Relaxed structures: P-62m TaN(10-10) on Cmc21 BaZnF4(110)

6 cells of TaN(10-10) on 2 of BaZnF4(110), with [0001] along [001]; the film is strained by −0.8% and −4.1% in the plane and +2.3% along its normal. The learned potential PET-MAD placed the film on the substrate, for up to three pairs of terminations. DFT then relaxed up to 6 Å on each side of the interface, with the rest of the substrate held and the rest of the film rigid, and the same atoms of each slab alone.

The interface (20 Ba, 80 F, 54 N, 54 Ta and 20 Zn atoms), relaxed in r2SCAN+rVV10:
228
Lattice="5.7647 0 0 0 14.933 0 0 0 48" pbc="T T F"
F 2.773 2.723 6.967
F 2.773 10.19 6.967
Zn 2.816 1.023 7.687
Zn 2.816 8.49 7.687
F 1.517 7.115 7.846
F 4.244 7.26 7.796
F 1.517 14.582 7.846
F 4.244 14.726 7.796
Ba 2.987 4.802 8.552
Ba 2.987 12.268 8.552
F 5.356 3.62 9.059
F 5.356 11.086 9.059
F 2.653 1.682 9.583
F 2.653 9.149 9.583
Ba 5.761 0.742 9.771
Ba 5.761 8.209 9.771
F 1.37 5.626 10.431
F 4.383 6.074 10.408
F 1.37 13.093 10.431
F 4.383 13.54 10.408
Zn 5.554 4.506 10.855
Zn 5.554 11.973 10.855
F 3.632 3.753 11.176
F 3.632 11.219 11.176
F 0.818 2.929 11.426
F 0.818 10.396 11.426
Zn 2.676 2.103 11.649
Zn 2.676 9.569 11.649
F 4.244 0.969 11.921
F 4.244 8.436 11.921
F 1.477 0.549 12.021
F 1.477 8.015 12.021
Ba 2.863 5.901 12.664
Ba 2.863 13.368 12.664
F 5.519 4.965 12.963
F 5.519 12.431 12.963
F 2.636 2.837 13.589
F 2.636 10.304 13.589
Ba 5.754 1.911 13.861
Ba 5.754 9.377 13.861
F 4.358 7.247 14.488
F 4.358 14.713 14.488
F 1.354 6.859 14.602
F 1.354 14.325 14.602
Zn 5.557 5.725 14.935
Zn 5.557 13.191 14.935
F 3.696 4.879 15.184
F 3.696 12.345 15.184
F 0.813 4.112 15.409
F 0.813 11.578 15.409
Zn 2.674 3.266 15.658
Zn 2.674 10.732 15.658
F 4.236 2.132 15.992
F 4.236 9.598 15.992
F 1.475 1.744 16.106
F 1.475 9.21 16.106
Ba 2.872 7.08 16.732
Ba 2.872 14.546 16.732
F 5.519 6.153 17.005
F 5.519 13.62 17.005
F 2.636 4.026 17.63
F 2.636 11.492 17.63
Ba 5.754 3.099 17.903
Ba 5.754 10.566 17.903
F 4.358 0.969 18.529
F 4.358 8.435 18.529
F 1.354 0.581 18.643
F 1.354 8.047 18.643
Zn 5.557 6.913 18.977
Zn 5.557 14.38 18.977
F 3.696 6.067 19.226
F 3.696 13.534 19.226
F 0.813 5.3 19.451
F 0.813 12.767 19.451
Zn 2.674 4.454 19.7
Zn 2.674 11.921 19.7
F 4.236 3.32 20.033
F 4.236 10.787 20.033
F 1.475 2.932 20.147
F 1.475 10.399 20.147
Ba 2.872 0.802 20.774
Ba 2.872 8.268 20.774
F 5.519 7.342 21.046
F 5.519 14.808 21.046
F 2.636 5.214 21.672
F 2.636 12.681 21.672
Ba 5.734 4.319 22.022
Ba 5.759 11.67 21.977
F 4.388 2.149 22.701
F 4.384 9.585 22.663
F 1.423 1.706 22.814
Zn 5.598 0.647 22.869
Zn 5.553 8.048 22.935
F 1.388 9.139 22.873
F 3.756 7.233 23.237
F 0.839 13.964 23.294
F 3.897 14.642 23.27
F 0.672 6.436 23.506
Zn 2.683 13.116 23.714
Zn 2.66 5.693 23.839
F 4.167 11.885 24.066
F 1.537 4.074 24.201
F 4.225 4.529 24.192
F 1.475 11.596 24.182
Ba 2.9 1.862 25.083
Ba 2.804 9.538 25.219
F 2.516 14.104 25.432
F 2.373 6.745 25.475
Ba 5.681 13.18 25.648
F 5.471 0.779 25.81
F 5.558 9.653 25.793
Ba 0.082 5.214 26.147
F 1.404 3.135 26.835
F 4.222 3.24 26.833
F 1.471 11.681 27.027
F 4.053 11.733 27.017
F 5.667 7.405 27.433
Zn 5.662 9.977 27.688
Zn 5.64 0.772 27.834
F 2.813 1.581 28.171
Ta 1.29 2.999 28.884
Ta 4.301 3.022 28.877
N 1.336 4.984 28.941
N 4.253 5 28.948
Ta 1.321 12.422 28.924
Ta 4.243 12.423 28.924
N 1.306 14.361 28.879
N 4.269 14.362 28.88
Ta 1.436 7.333 29.012
Ta 4.149 7.329 29.013
N 1.344 9.375 28.955
N 4.226 9.376 28.958
Ta 2.789 0.038 30.254
Ta 2.786 9.936 30.338
Ta 5.671 0.056 30.372
Ta 5.668 9.952 30.437
N 1.363 1.667 30.548
N 4.219 1.671 30.545
Ta 5.674 5.138 30.538
Ta 2.792 5.154 30.521
N 1.351 11.523 30.711
N 4.222 11.523 30.712
N 1.343 6.652 30.871
N 4.238 6.652 30.875
N 1.363 14.078 31.65
N 4.214 14.078 31.649
N 1.348 4.088 31.717
N 4.234 4.089 31.718
N 1.352 9.109 31.754
N 4.223 9.11 31.755
Ta 2.791 2.557 31.911
Ta 5.672 2.563 31.905
Ta 2.788 12.533 31.949
Ta 5.67 12.531 31.954
Ta 2.789 7.607 32.066
Ta 5.671 7.607 32.094
Ta 1.35 0.068 33.478
Ta 4.228 0.068 33.478
N 1.349 2.064 33.469
N 4.23 2.064 33.469
Ta 1.351 5.044 33.512
Ta 4.228 5.045 33.512
Ta 1.351 10.069 33.527
Ta 4.225 10.069 33.528
N 1.351 12.068 33.493
N 4.226 12.068 33.493
N 1.355 7.049 33.552
N 4.223 7.049 33.552
Ta 2.789 2.584 35.02
Ta 5.671 2.584 35.02
Ta 2.789 7.561 35.02
Ta 5.671 7.561 35.02
Ta 2.789 12.539 35.02
Ta 5.671 12.539 35.02
N 1.347 4.128 35.315
N 4.229 4.128 35.315
N 1.347 9.105 35.315
N 4.229 9.105 35.315
N 1.347 14.083 35.315
N 4.229 14.083 35.315
N 1.348 1.639 36.279
N 4.23 1.639 36.279
N 1.348 6.617 36.279
N 4.23 6.617 36.279
N 1.348 11.594 36.279
N 4.23 11.594 36.279
Ta 2.789 0.103 36.578
Ta 5.671 0.103 36.578
Ta 2.789 5.081 36.578
Ta 5.671 5.081 36.578
Ta 2.789 10.059 36.578
Ta 5.671 10.059 36.578
Ta 1.349 2.571 38.081
Ta 4.231 2.571 38.081
N 1.347 4.581 38.118
N 4.229 4.581 38.118
Ta 1.349 7.549 38.081
Ta 4.231 7.549 38.081
N 1.347 9.558 38.118
N 4.229 9.558 38.118
Ta 1.349 12.527 38.081
Ta 4.231 12.527 38.081
N 1.347 14.536 38.118
N 4.229 14.536 38.118
Ta 2.791 0.165 39.633
Ta 5.673 0.165 39.633
Ta 2.791 5.143 39.633
Ta 5.673 5.143 39.633
Ta 2.791 10.12 39.633
Ta 5.673 10.12 39.633
N 1.348 1.712 39.974
N 4.23 1.712 39.974
N 1.348 6.689 39.974
N 4.23 6.689 39.974
N 1.348 11.667 39.974
N 4.23 11.667 39.974
Ta 2.788 2.812 40.981
Ta 5.67 2.812 40.981
N 1.35 4.257 40.964
N 4.232 4.257 40.964
Ta 2.788 7.79 40.981
Ta 5.67 7.79 40.981
N 1.35 9.235 40.964
N 4.232 9.235 40.964
Ta 2.788 12.768 40.981
Ta 5.67 12.768 40.981
N 1.35 14.213 40.964
N 4.232 14.213 40.964

The strained slab of P-62m TaN(10-10) alone (54 N and 54 Ta atoms), relaxed in r2SCAN+rVV10:
108
Lattice="5.7647 0 0 0 14.933 0 0 0 25.6" pbc="T T F"
Ta 1.336 2.598 6.809
Ta 4.218 2.598 6.809
Ta 1.336 7.576 6.809
Ta 4.218 7.576 6.809
Ta 1.336 12.553 6.809
Ta 4.218 12.553 6.809
N 1.336 4.513 6.88
N 4.218 4.513 6.88
N 1.336 9.491 6.88
N 4.218 9.491 6.88
N 1.336 14.468 6.88
N 4.218 14.468 6.88
Ta 2.777 0.055 8.275
Ta 5.659 0.055 8.275
Ta 2.777 5.033 8.275
Ta 5.659 5.033 8.275
Ta 2.777 10.011 8.275
Ta 5.659 10.011 8.275
N 1.336 1.651 8.566
N 4.218 1.651 8.566
N 1.336 6.629 8.566
N 4.218 6.629 8.566
N 1.336 11.607 8.566
N 4.218 11.607 8.566
N 1.336 4.118 9.614
N 4.218 4.118 9.614
N 1.336 9.096 9.614
N 4.218 9.096 9.614
N 1.336 14.074 9.614
N 4.218 14.074 9.614
Ta 2.777 2.587 9.87
Ta 5.659 2.587 9.87
Ta 2.777 7.565 9.871
Ta 5.659 7.565 9.871
Ta 2.777 12.543 9.871
Ta 5.659 12.543 9.871
Ta 1.336 0.076 11.4
Ta 4.218 0.076 11.4
N 1.336 2.075 11.388
N 4.218 2.075 11.388
Ta 1.336 5.054 11.4
Ta 4.218 5.054 11.4
N 1.336 7.053 11.388
N 4.218 7.053 11.388
Ta 1.336 10.032 11.4
Ta 4.218 10.032 11.4
N 1.336 12.03 11.388
N 4.218 12.03 11.388
Ta 2.777 2.572 12.906
Ta 5.659 2.572 12.906
Ta 2.777 7.55 12.906
Ta 5.659 7.55 12.906
Ta 2.777 12.527 12.906
Ta 5.659 12.527 12.906
N 1.335 4.116 13.202
N 4.218 4.116 13.202
N 1.335 9.094 13.202
N 4.218 9.094 13.202
N 1.335 14.072 13.202
N 4.218 14.072 13.202
N 1.336 1.627 14.166
N 4.218 1.627 14.166
N 1.336 6.605 14.166
N 4.218 6.605 14.166
N 1.336 11.583 14.166
N 4.218 11.583 14.166
Ta 2.777 0.092 14.465
Ta 5.659 0.092 14.465
Ta 2.777 5.069 14.465
Ta 5.659 5.069 14.465
Ta 2.777 10.047 14.465
Ta 5.659 10.047 14.465
Ta 1.337 2.559 15.967
Ta 4.22 2.559 15.967
N 1.335 4.569 16.004
N 4.218 4.569 16.004
Ta 1.337 7.537 15.967
Ta 4.22 7.537 15.967
N 1.335 9.547 16.004
N 4.218 9.547 16.004
Ta 1.337 12.515 15.967
Ta 4.22 12.515 15.967
N 1.335 14.524 16.004
N 4.218 14.524 16.004
Ta 2.779 0.153 17.519
Ta 5.661 0.153 17.519
Ta 2.779 5.131 17.519
Ta 5.661 5.131 17.519
Ta 2.779 10.109 17.519
Ta 5.661 10.109 17.519
N 1.336 1.7 17.861
N 4.218 1.7 17.861
N 1.336 6.677 17.861
N 4.218 6.677 17.861
N 1.336 11.655 17.861
N 4.218 11.655 17.861
Ta 2.776 2.8 18.868
Ta 5.658 2.8 18.868
N 1.338 4.246 18.851
N 4.22 4.246 18.851
Ta 2.776 7.778 18.868
Ta 5.658 7.778 18.868
N 1.338 9.223 18.851
N 4.22 9.223 18.851
Ta 2.776 12.756 18.868
Ta 5.658 12.756 18.868
N 1.338 14.201 18.851
N 4.22 14.201 18.851

The interface (20 Ba, 80 F, 54 N, 54 Ta and 20 Zn atoms), relaxed in r2SCAN+rVV10:
228
Lattice="5.7647 0 0 0 14.933 0 0 0 48" pbc="T T F"
F 2.773 2.723 6.801
F 2.773 10.19 6.801
Zn 2.816 1.023 7.521
Zn 2.816 8.49 7.521
F 4.244 7.26 7.631
F 4.244 14.726 7.631
F 1.517 7.115 7.681
F 1.517 14.582 7.681
Ba 2.987 4.802 8.386
Ba 2.987 12.268 8.386
F 5.356 3.62 8.894
F 5.356 11.086 8.894
F 2.653 1.682 9.418
F 2.653 9.149 9.418
Ba 5.761 0.742 9.606
Ba 5.761 8.209 9.606
F 4.383 6.074 10.242
F 4.383 13.54 10.242
F 1.37 5.626 10.265
F 1.37 13.093 10.265
Zn 5.554 4.506 10.689
Zn 5.554 11.973 10.689
F 3.632 3.753 11.01
F 3.632 11.219 11.01
F 0.818 2.929 11.261
F 0.818 10.396 11.261
Zn 2.676 2.103 11.483
Zn 2.676 9.569 11.483
F 4.244 0.969 11.755
F 4.244 8.436 11.755
F 1.477 0.549 11.856
F 1.477 8.015 11.856
Ba 2.863 5.901 12.498
Ba 2.863 13.368 12.498
F 5.519 4.965 12.798
F 5.519 12.431 12.798
F 2.636 2.837 13.423
F 2.636 10.304 13.423
Ba 5.754 1.911 13.696
Ba 5.754 9.377 13.696
F 4.358 7.247 14.322
F 4.358 14.713 14.322
F 1.354 6.859 14.436
F 1.354 14.325 14.436
Zn 5.557 5.725 14.77
Zn 5.557 13.191 14.77
F 3.696 4.879 15.018
F 3.696 12.345 15.018
F 0.813 4.112 15.244
F 0.813 11.578 15.244
Zn 2.674 3.266 15.493
Zn 2.674 10.732 15.493
F 4.236 2.132 15.826
F 4.236 9.598 15.826
F 1.475 1.744 15.94
F 1.475 9.21 15.94
Ba 2.872 7.08 16.567
Ba 2.872 14.546 16.567
F 5.519 6.153 16.839
F 5.519 13.62 16.839
F 2.636 4.026 17.465
F 2.636 11.492 17.465
Ba 5.754 3.099 17.737
Ba 5.754 10.566 17.737
F 4.358 0.969 18.364
F 4.358 8.435 18.364
F 1.354 0.581 18.478
F 1.354 8.047 18.478
Zn 5.557 6.913 18.811
Zn 5.557 14.38 18.811
F 3.696 6.067 19.06
F 3.696 13.534 19.06
F 0.813 5.3 19.286
F 0.813 12.767 19.286
Zn 2.674 4.454 19.535
Zn 2.674 11.921 19.535
F 4.236 3.32 19.868
F 4.236 10.787 19.868
F 1.475 2.932 19.982
F 1.475 10.399 19.982
Ba 2.872 0.802 20.609
Ba 2.872 8.268 20.609
F 5.519 7.342 20.881
F 5.519 14.808 20.881
F 2.636 5.214 21.507
F 2.636 12.681 21.507
Ba 5.738 11.793 21.777
Ba 0.008 4.208 21.867
F 4.315 2.178 22.473
F 1.377 1.815 22.621
F 4.431 9.624 22.562
Zn 5.583 8.057 22.703
F 1.414 9.154 22.665
Zn 5.564 0.682 22.857
F 3.808 14.64 22.916
F 3.758 7.246 22.972
F 0.821 13.906 23.064
F 0.726 6.587 23.546
Zn 2.702 13.162 23.518
Zn 2.679 5.701 23.663
F 4.199 4.471 23.996
F 4.224 11.983 23.978
F 1.571 11.566 24.081
F 1.468 4.211 24.153
Ba 2.969 9.464 24.832
F 5.447 0.888 24.873
Ba 2.835 2.01 24.943
F 2.41 14.28 25.139
F 2.93 6.721 25.333
Ba 0.105 13.225 25.511
F 5.282 10.019 25.94
Ba 5.556 5.405 25.977
F 1.117 3.541 26.927
F 4.006 3.593 26.927
F 4.157 14.022 27.145
F 5.471 7.454 27.539
F 2.404 12.278 27.582
F 2.499 1.795 27.707
Zn 5.193 0.813 27.768
Zn 5.323 10.856 27.754
Ta 1.138 2.928 28.89
Ta 4.027 2.91 28.899
Ta 1.206 7.948 29.035
Ta 3.971 7.947 29.042
Ta 4.03 12.912 28.977
Ta 1.141 12.882 29.122
N 2.56 4.429 29.191
N 5.466 4.418 29.183
N 2.581 9.427 29.213
N 5.478 9.459 29.158
N 2.546 14.401 29.281
N 5.523 14.378 29.268
N 2.583 1.948 30.202
N 5.49 1.941 30.189
N 2.583 6.868 30.159
N 5.467 6.867 30.158
N 2.608 11.878 30.231
N 5.448 11.899 30.256
Ta 4.018 0.413 30.521
Ta 1.141 5.332 30.483
Ta 4.019 5.327 30.474
Ta 1.153 10.349 30.526
Ta 4.022 10.366 30.506
Ta 1.166 0.408 30.561
Ta 2.586 2.861 31.999
Ta 5.475 2.854 32.001
N 5.465 4.848 32.005
N 2.585 4.859 32.007
Ta 2.587 7.819 31.993
Ta 5.467 7.81 31.968
N 2.588 9.817 32.027
N 5.469 9.814 32.016
Ta 2.584 12.828 32.02
Ta 5.466 12.833 32.043
N 2.593 14.83 32.043
N 5.466 14.833 32.039
Ta 1.144 5.359 33.529
Ta 4.027 5.361 33.53
Ta 1.145 10.335 33.542
Ta 4.029 10.333 33.537
Ta 1.145 0.392 33.553
Ta 4.029 0.389 33.552
N 2.588 1.921 33.82
N 5.469 1.921 33.822
N 2.585 6.896 33.811
N 5.469 6.897 33.802
N 2.587 11.867 33.819
N 5.47 11.862 33.828
N 2.587 4.408 34.794
N 5.469 4.408 34.794
N 2.587 9.386 34.794
N 5.469 9.386 34.794
N 2.587 14.363 34.794
N 5.469 14.363 34.794
Ta 1.146 2.865 35.087
Ta 4.028 2.865 35.087
Ta 1.146 7.842 35.087
Ta 4.028 7.842 35.087
Ta 1.146 12.82 35.087
Ta 4.028 12.82 35.087
Ta 2.588 0.358 36.604
Ta 5.471 0.358 36.604
N 2.587 2.35 36.617
N 5.469 2.35 36.617
Ta 2.588 5.336 36.604
Ta 5.471 5.336 36.604
N 2.587 7.328 36.617
N 5.469 7.328 36.617
Ta 2.588 10.314 36.604
Ta 5.471 10.314 36.604
N 2.587 12.305 36.617
N 5.469 12.305 36.617
Ta 1.146 2.887 38.134
Ta 4.029 2.887 38.134
Ta 1.146 7.865 38.134
Ta 4.029 7.865 38.134
Ta 1.146 12.843 38.134
Ta 4.029 12.843 38.134
N 2.587 4.431 38.401
N 5.469 4.431 38.401
N 2.587 9.409 38.401
N 5.469 9.409 38.401
N 2.587 14.386 38.401
N 5.469 14.386 38.401
N 2.588 1.965 39.474
N 5.471 1.965 39.474
N 2.588 6.942 39.474
N 5.471 6.942 39.474
N 2.588 11.92 39.474
N 5.471 11.92 39.474
Ta 1.147 0.355 39.724
Ta 4.03 0.355 39.724
Ta 1.147 5.332 39.724
Ta 4.03 5.332 39.724
Ta 1.147 10.31 39.724
Ta 4.03 10.31 39.724
N 2.586 4.73 41.11
N 5.468 4.73 41.11
N 2.586 9.707 41.11
N 5.468 9.707 41.11
N 2.586 14.685 41.11
N 5.468 14.685 41.11
Ta 2.596 2.849 41.257
Ta 5.478 2.849 41.257
Ta 2.596 7.827 41.257
Ta 5.478 7.827 41.257
Ta 2.596 12.805 41.257
Ta 5.478 12.805 41.257

The strained slab of P-62m TaN(10-10) alone (54 N and 54 Ta atoms), relaxed in r2SCAN+rVV10:
108
Lattice="5.7647 0 0 0 14.933 0 0 0 25.6" pbc="T T F"
Ta 1.029 2.899 6.702
Ta 3.911 2.899 6.702
Ta 1.029 7.876 6.702
Ta 3.911 7.876 6.702
Ta 1.029 12.854 6.702
Ta 3.911 12.854 6.702
N 2.47 4.339 6.849
N 5.352 4.339 6.849
N 2.47 9.317 6.849
N 5.352 9.317 6.849
N 2.47 14.295 6.849
N 5.352 14.295 6.849
N 2.47 1.809 7.766
N 5.352 1.809 7.766
N 2.47 6.786 7.766
N 5.352 6.786 7.766
N 2.47 11.764 7.766
N 5.352 11.764 7.766
Ta 1.029 0.305 8.142
Ta 3.911 0.305 8.142
Ta 1.029 5.283 8.142
Ta 3.911 5.283 8.142
Ta 1.029 10.26 8.142
Ta 3.911 10.26 8.142
Ta 2.47 2.76 9.604
Ta 5.352 2.76 9.604
N 2.47 4.762 9.645
N 5.352 4.762 9.645
Ta 2.47 7.738 9.604
Ta 5.352 7.738 9.604
N 2.47 9.74 9.645
N 5.352 9.74 9.645
Ta 2.47 12.715 9.604
Ta 5.352 12.715 9.604
N 2.47 14.717 9.645
N 5.352 14.717 9.645
Ta 1.029 0.299 11.156
Ta 3.911 0.299 11.156
Ta 1.029 5.277 11.156
Ta 3.911 5.277 11.156
Ta 1.029 10.254 11.156
Ta 3.911 10.254 11.156
N 2.47 1.834 11.423
N 5.352 1.834 11.423
N 2.47 6.812 11.423
N 5.352 6.812 11.423
N 2.47 11.789 11.423
N 5.352 11.789 11.423
N 2.47 4.323 12.407
N 5.352 4.323 12.407
N 2.47 9.301 12.407
N 5.352 9.301 12.407
N 2.47 14.278 12.407
N 5.352 14.278 12.407
Ta 1.028 2.78 12.7
Ta 3.911 2.78 12.7
Ta 1.028 7.757 12.7
Ta 3.911 7.757 12.7
Ta 1.028 12.735 12.7
Ta 3.911 12.735 12.7
Ta 2.471 0.274 14.217
Ta 5.354 0.274 14.217
N 2.47 2.265 14.23
N 5.352 2.265 14.23
Ta 2.471 5.251 14.217
Ta 5.354 5.251 14.217
N 2.47 7.243 14.23
N 5.352 7.243 14.23
Ta 2.471 10.229 14.217
Ta 5.354 10.229 14.217
N 2.47 12.22 14.23
N 5.352 12.22 14.23
Ta 1.029 2.803 15.747
Ta 3.912 2.803 15.747
Ta 1.029 7.78 15.747
Ta 3.912 7.78 15.747
Ta 1.029 12.758 15.747
Ta 3.912 12.758 15.747
N 2.47 4.346 16.014
N 5.352 4.346 16.014
N 2.47 9.324 16.014
N 5.352 9.324 16.014
N 2.47 14.302 16.014
N 5.352 14.302 16.014
N 2.471 1.88 17.087
N 5.354 1.88 17.087
N 2.471 6.858 17.087
N 5.354 6.858 17.087
N 2.471 11.835 17.087
N 5.354 11.835 17.087
Ta 1.03 0.27 17.337
Ta 3.912 0.27 17.337
Ta 1.03 5.247 17.337
Ta 3.912 5.247 17.337
Ta 1.03 10.225 17.337
Ta 3.912 10.225 17.337
N 2.469 4.645 18.723
N 5.351 4.645 18.723
N 2.469 9.622 18.723
N 5.351 9.622 18.723
N 2.469 14.6 18.723
N 5.351 14.6 18.723
Ta 2.478 2.764 18.869
Ta 5.361 2.764 18.869
Ta 2.478 7.742 18.869
Ta 5.361 7.742 18.869
Ta 2.478 12.72 18.869
Ta 5.361 12.72 18.869

The interface (20 Ba, 80 F, 54 N, 54 Ta and 20 Zn atoms), relaxed in r2SCAN+rVV10:
228
Lattice="5.7647 0 0 0 14.933 0 0 0 48" pbc="T T F"
F 2.634 0.116 7.436
F 2.634 7.583 7.436
Ba 0.085 6.824 7.688
Ba 0.085 14.29 7.688
F 4.396 4.8 8.099
F 4.396 12.267 8.099
F 1.274 4.52 8.21
F 1.274 11.987 8.21
Zn 5.57 3.393 8.754
Zn 5.57 10.86 8.754
F 0.803 1.718 8.88
F 0.803 9.185 8.88
F 3.878 2.395 8.985
F 3.878 9.861 8.985
Zn 2.718 0.856 9.263
Zn 2.718 8.323 9.263
F 4.282 7.144 9.7
F 4.282 14.611 9.7
F 1.469 6.858 9.873
F 1.469 14.325 9.873
Ba 2.869 4.675 10.333
Ba 2.869 12.142 10.333
F 5.593 3.765 10.726
F 5.593 11.232 10.726
F 2.584 1.666 11.285
F 2.584 9.133 11.285
Ba 5.748 0.733 11.602
Ba 5.748 8.199 11.602
F 4.364 6.037 12.211
F 4.364 13.503 12.211
F 1.377 5.622 12.328
F 1.377 13.089 12.328
Zn 5.557 4.536 12.674
Zn 5.557 12.003 12.674
F 3.696 3.69 12.923
F 3.696 11.157 12.923
F 0.813 2.923 13.148
F 0.813 10.39 13.148
Zn 2.674 2.077 13.397
Zn 2.674 9.544 13.397
F 4.236 0.943 13.73
F 4.236 8.41 13.73
F 1.475 0.555 13.845
F 1.475 8.022 13.845
Ba 2.872 5.891 14.471
Ba 2.872 13.358 14.471
F 5.519 4.965 14.744
F 5.519 12.431 14.744
F 2.636 2.837 15.369
F 2.636 10.304 15.369
Ba 5.754 1.911 15.642
Ba 5.754 9.377 15.642
F 4.358 7.247 16.268
F 4.358 14.713 16.268
F 1.354 6.859 16.382
F 1.354 14.325 16.382
Zn 5.557 5.725 16.716
Zn 5.557 13.191 16.716
F 3.696 4.879 16.964
F 3.696 12.345 16.964
F 0.813 4.112 17.19
F 0.813 11.578 17.19
Zn 2.674 3.266 17.439
Zn 2.674 10.732 17.439
F 4.236 2.132 17.772
F 4.236 9.598 17.772
F 1.475 1.744 17.886
F 1.475 9.21 17.886
Ba 2.872 7.08 18.513
Ba 2.872 14.546 18.513
F 5.519 6.153 18.785
F 5.519 13.62 18.785
F 2.636 4.026 19.411
F 2.636 11.492 19.411
Ba 5.754 3.099 19.683
Ba 5.754 10.566 19.683
F 4.358 0.969 20.31
F 4.358 8.435 20.31
F 1.354 0.581 20.424
F 1.354 8.047 20.424
Zn 5.557 6.913 20.757
Zn 5.557 14.38 20.757
F 3.696 6.067 21.006
F 3.696 13.534 21.006
F 0.813 5.3 21.232
F 0.813 12.767 21.232
Zn 2.674 4.454 21.48
Zn 2.674 11.921 21.48
F 1.43 2.937 21.865
F 4.268 3.345 21.866
F 4.325 11.002 21.893
F 1.55 10.461 22.059
Ba 2.917 1.001 22.466
Ba 2.724 7.961 22.723
F 5.528 14.9 22.664
F 5.598 7.309 22.849
F 2.563 5.216 23.289
Ba 5.708 11.857 23.892
Ba 0.01 4.528 23.951
F 2.866 12.251 24.206
F 4.432 2.175 24.332
Zn 0.04 0.789 24.416
F 1.35 2.191 24.388
F 4.316 9.417 24.396
F 1.178 9.377 24.529
F 1.615 14.554 24.604
Zn 5.605 7.958 24.86
F 4.423 14.526 25.023
F 4.139 6.651 25.125
F 1.299 6.642 25.193
Zn 2.818 13.498 25.921
Ba 2.79 10.389 26.251
Ba 2.915 1.545 26.361
F 1.069 12.337 26.418
F 1.431 3.829 26.517
F 4.199 3.892 26.516
F 4.516 12.267 26.482
Zn 2.755 6.855 26.643
F 5.643 8.239 26.982
F 5.654 2.422 27.866
Ta 1.402 13.28 28.348
Ta 4.182 13.266 28.357
N 1.369 0.283 28.497
N 4.212 0.271 28.51
Ta 1.403 3.883 28.496
Ta 4.184 3.9 28.503
N 1.358 5.833 28.57
N 4.207 5.847 28.575
Ta 1.352 8.209 28.612
Ta 4.202 8.205 28.615
N 1.348 10.207 28.563
N 4.215 10.204 28.569
Ta 5.67 0.895 29.833
Ta 2.788 0.914 29.887
Ta 2.783 10.826 29.92
Ta 5.666 10.82 29.895
N 1.345 2.542 30.132
N 4.228 2.542 30.135
Ta 2.782 6.026 30.136
Ta 5.665 6.029 30.122
N 1.349 12.438 30.189
N 4.221 12.434 30.196
N 1.335 7.528 30.47
N 4.229 7.528 30.473
N 1.336 0.014 31.222
N 4.236 0.013 31.225
N 1.34 4.957 31.308
N 4.226 4.958 31.308
N 1.336 10.012 31.323
N 4.231 10.011 31.324
Ta 2.785 3.424 31.493
Ta 5.667 3.422 31.494
Ta 2.784 13.409 31.498
Ta 5.668 13.409 31.501
Ta 2.783 8.509 31.654
Ta 5.666 8.509 31.666
Ta 1.343 0.931 33.047
Ta 4.226 0.931 33.047
N 1.343 2.927 33.048
N 4.227 2.927 33.048
N 1.344 12.941 33.049
N 4.226 12.941 33.049
Ta 1.341 5.926 33.094
Ta 4.227 5.926 33.094
N 1.345 7.93 33.125
N 4.223 7.93 33.125
Ta 1.343 10.949 33.102
Ta 4.225 10.949 33.102
Ta 2.784 3.453 34.593
Ta 5.667 3.453 34.593
Ta 2.784 8.43 34.593
Ta 5.667 8.43 34.593
Ta 2.784 13.408 34.593
Ta 5.667 13.408 34.593
N 1.343 0.019 34.888
N 4.225 0.019 34.888
N 1.343 4.997 34.888
N 4.225 4.997 34.888
N 1.343 9.975 34.888
N 4.225 9.975 34.888
N 1.343 2.508 35.852
N 4.226 2.508 35.852
N 1.343 7.486 35.852
N 4.226 7.486 35.852
N 1.343 12.463 35.852
N 4.226 12.463 35.852
Ta 2.784 0.972 36.151
Ta 5.667 0.972 36.151
Ta 2.784 5.95 36.151
Ta 5.667 5.95 36.151
Ta 2.784 10.928 36.151
Ta 5.667 10.928 36.151
N 1.343 0.472 37.691
N 4.225 0.472 37.691
Ta 1.345 3.44 37.654
Ta 4.227 3.44 37.654
N 1.343 5.45 37.691
N 4.225 5.45 37.691
Ta 1.345 8.418 37.654
Ta 4.227 8.418 37.654
N 1.343 10.428 37.691
N 4.225 10.428 37.691
Ta 1.345 13.396 37.654
Ta 4.227 13.396 37.654
Ta 2.786 1.034 39.206
Ta 5.669 1.034 39.206
Ta 2.786 6.012 39.206
Ta 5.669 6.012 39.206
Ta 2.786 10.989 39.206
Ta 5.669 10.989 39.206
N 1.343 2.58 39.548
N 4.226 2.58 39.548
N 1.343 7.558 39.548
N 4.226 7.558 39.548
N 1.343 12.536 39.548
N 4.226 12.536 39.548
N 1.345 0.149 40.537
N 4.228 0.149 40.537
N 1.345 5.126 40.537
N 4.228 5.126 40.537
N 1.345 10.104 40.537
N 4.228 10.104 40.537
Ta 2.783 3.681 40.554
Ta 5.665 3.681 40.554
Ta 2.783 8.659 40.554
Ta 5.665 8.659 40.554
Ta 2.783 13.637 40.554
Ta 5.665 13.637 40.554
